Relaxed crystal structures

Cs3AuO2 (Ibam), relaxed in r2SCAN:
{"group": "Ibam", "cell": {"a": 6.759, "b": 13.291, "c": 7.959}, "sites": [["Au", "4c", 0, 0, 0], ["Cs", "4b", 0.5, 0, 0.25], ["Cs", "8g", 0, 0.2109, 0.25], ["O", "8j", 0.2169, 0.1067, 0]]}

Cs3RbO2 (R-3m), relaxed in r2SCAN:
{"group": "R-3m", "cell": {"a": 8.316, "c": 20.26}, "sites": [["Rb", "6c", 0, 0, 0.2672], ["Cs", "18h", 0.1776, 0.8224, 0.0805], ["O", "3b", 0, 0, 0.5], ["O", "9e", 0.5, 0, 0]]}

Cs3KO2 (R-3m), relaxed in r2SCAN:
{"group": "R-3m", "cell": {"a": 8.245, "c": 20.316}, "sites": [["K", "6c", 0, 0, 0.2788], ["Cs", "18h", 0.1758, 0.8242, 0.0814], ["O", "3b", 0, 0, 0.5], ["O", "9e", 0.5, 0, 0]]}

CsRb3O2 (R-3m), relaxed in r2SCAN:
{"group": "R-3m", "cell": {"a": 8.249, "c": 20.332}, "sites": [["Cs", "6c", 0, 0, 0.258], ["Rb", "18h", 0.1891, 0.8109, 0.078], ["O", "3b", 0, 0, 0.5], ["O", "9e", 0.5, 0, 0]]}

Cs3RbO2 (Pm), relaxed in r2SCAN:
{"group": "Pm", "cell": {"a": 7.021, "b": 4.282, "c": 6.284, "beta": 90.72}, "sites": [["O", "1a", 0.004, 0, 0.005], ["O", "1b", 0.506, 0.5, 0.4613], ["Rb", "1a", 0.2729, 0, 0.3479], ["Cs", "1a", 0.7555, 0, 0.5389], ["Cs", "1b", 0.7448, 0.5, 0.0454], ["Cs", "1b", 0.2308, 0.5, 0.8521]]}
